Relaxed structures from a DFT study of Pd on In's site in In2O3 (Ia-3)

They can include metastable forms and reference structures, such as a clean host or a free molecule. Learned potentials proposed many of the starting structures, and made any amorphous part.

A periodic cell (In63O96Pd, net moment 1 μB), relaxed in r2SCAN:
160
Lattice="-10.1569 0 10.1569 -10.1569 0 -10.1569 0 -10.1569 -10.1569" pbc="T T T"
In -10.521 -10.126 -17.794
O -8.977 -9.033 -16.809
O -11.778 -8.891 -16.421
In -10.158 -7.594 -15.593
In -7.627 -9.81 -15.241
O -13.656 -8.96 -14.114
O -9.047 -8.581 -14.049
O -11.262 -6.656 -14.011
O -6.281 -9.042 -13.671
In -9.818 -10.151 -12.702
In -12.694 -7.613 -12.69
In -7.618 -7.618 -12.695
In -10.495 -5.076 -12.686
O -11.356 -9.042 -11.721
O -8.955 -6.194 -11.719
O -14.118 -8.586 -11.354
O -3.974 -8.58 -11.38
O -8.591 -8.961 -11.28
O -6.19 -6.655 -11.341
O -11.727 -6.273 -11.262
O -11.272 -3.504 -11.347
In -10.155 -7.618 -10.498
In -12.695 -9.815 -10.153
In -2.574 -9.807 -10.154
In -12.695 -4.728 -10.153
In -7.609 -5.426 -10.15
In -15.233 -7.615 -9.813
In -5.078 -7.642 -9.798
In -10.154 -2.532 -9.809
O -16.8 -8.962 -9.041
O -6.685 -8.962 -9.034
O -11.27 -8.589 -8.956
O -9.041 -6.643 -8.956
O -13.664 -6.272 -9.039
O -3.458 -6.345 -8.97
O -8.584 -3.879 -9.039
O -14.117 -3.499 -8.963
O -11.721 -1.18 -9.05
O -1.214 -8.528 -8.924
O -3.933 -9.092 -8.64
O -14.038 -9.04 -8.585
O -16.43 -6.192 -8.594
O -6.259 -6.203 -8.581
O -11.353 -3.948 -8.578
O -8.962 -1.102 -8.585
In -17.768 -7.618 -7.62
In -12.697 -7.618 -7.617
In -7.625 -7.618 -7.614
Pd -2.54 -7.618 -7.617
In -14.888 -5.073 -7.621
In -9.816 -5.075 -7.616
In -4.715 -5.11 -7.597
In -12.696 -2.523 -7.621
In -7.618 -2.54 -7.617
O -8.963 -9.044 -6.64
O -11.356 -6.196 -6.648
O -1.147 -6.144 -6.593
O -16.424 -3.958 -6.648
O -6.274 -3.977 -6.649
O -14.041 -1.116 -6.646
O -16.352 -8.593 -6.278
O -6.193 -8.578 -6.274
O -3.865 -6.708 -6.31
O -14.123 -6.647 -6.278
O -9.048 -3.501 -6.276
O -11.273 -1.522 -6.276
O -11.729 -8.964 -6.194
O -18.708 -6.274 -6.199
O -8.593 -6.274 -6.193
O -13.656 -3.876 -6.199
O -3.515 -3.899 -6.184
O -6.652 -1.2 -6.195
In -10.16 -7.621 -5.42
In -15.231 -2.538 -5.421
In -5.083 -2.547 -5.424
In -7.617 -9.811 -5.072
In -12.698 -5.421 -5.081
In -2.505 -5.429 -5.08
In -17.765 -4.731 -5.075
In -7.622 -4.735 -5.078
In -12.708 -0.319 -5.097
In -15.238 -7.618 -4.736
In -5.058 -7.631 -4.749
In -10.163 -2.526 -4.738
O -13.666 -8.963 -3.972
O -16.802 -6.275 -3.953
O -6.641 -6.283 -3.976
O -11.728 -3.875 -3.968
O -1.563 -3.877 -3.953
O -8.591 -1.194 -3.964
O -9.043 -8.586 -3.873
O -11.275 -6.65 -3.88
O -16.343 -3.509 -3.877
O -6.2 -3.509 -3.882
O -14.118 -1.565 -3.881
O -3.964 -1.575 -3.887
O -6.269 -9.041 -3.508
O -14.037 -6.194 -3.513
O -3.882 -6.196 -3.538
O -19.11 -3.963 -3.503
O -8.964 -3.96 -3.512
O -11.363 -1.103 -3.518
In -9.814 -10.154 -2.527
In -12.699 -7.623 -2.544
In -7.618 -7.618 -2.538
In -15.575 -5.085 -2.532
In -10.504 -5.075 -2.542
In -5.422 -5.082 -2.55
In -17.769 -2.54 -2.536
In -12.697 -2.54 -2.538
In -7.624 -2.539 -2.54
In -2.54 -2.539 -2.538
In -14.889 -0.004 -2.535
In -4.741 -0.003 -2.548
O -8.967 -6.195 -1.569
O -14.03 -3.976 -1.559
O -3.882 -3.97 -1.574
O -16.429 -1.119 -1.564
O -6.283 -1.116 -1.574
O -11.354 -9.04 -1.539
O -6.193 -6.65 -1.203
O -11.275 -3.514 -1.196
O -19.193 -1.57 -1.195
O -9.05 -1.57 -1.2
O -8.595 -8.953 -1.101
O -11.737 -6.276 -1.12
O -16.802 -3.885 -1.113
O -6.651 -3.885 -1.122
O -13.665 -1.204 -1.109
O -3.516 -1.202 -1.124
In -10.178 -7.605 -0.328
In -15.23 -2.553 -0.338
In -5.084 -2.541 -0.35
In -7.62 -5.425 -0.004
In -12.685 -4.76 0.02
In -17.771 -0.344 0.001
In -7.628 -0.348 -0.002
In -10.162 -2.541 0.344
O -8.587 -3.886 1.116
O -11.737 -1.203 1.123
O -9.043 -6.658 1.198
O -14.12 -3.557 1.2
O -16.345 -1.578 1.199
O -6.207 -1.578 1.192
O -11.352 -3.963 1.57
O -8.969 -1.121 1.572
In -9.802 -5.075 2.543
In -12.697 -2.556 2.544
In -7.618 -2.539 2.54
In -15.577 -0.004 2.539
In -10.505 -0.006 2.544
In -5.434 -0.004 2.537
O -14.04 -1.131 3.502
O -9.03 -3.501 3.888
O -11.277 -1.58 3.886
O -6.649 -1.193 3.964
In -12.698 -0.351 5.076
In -10.152 -2.538 5.43
O -8.585 -1.194 6.203
O -11.354 -1.109 6.654
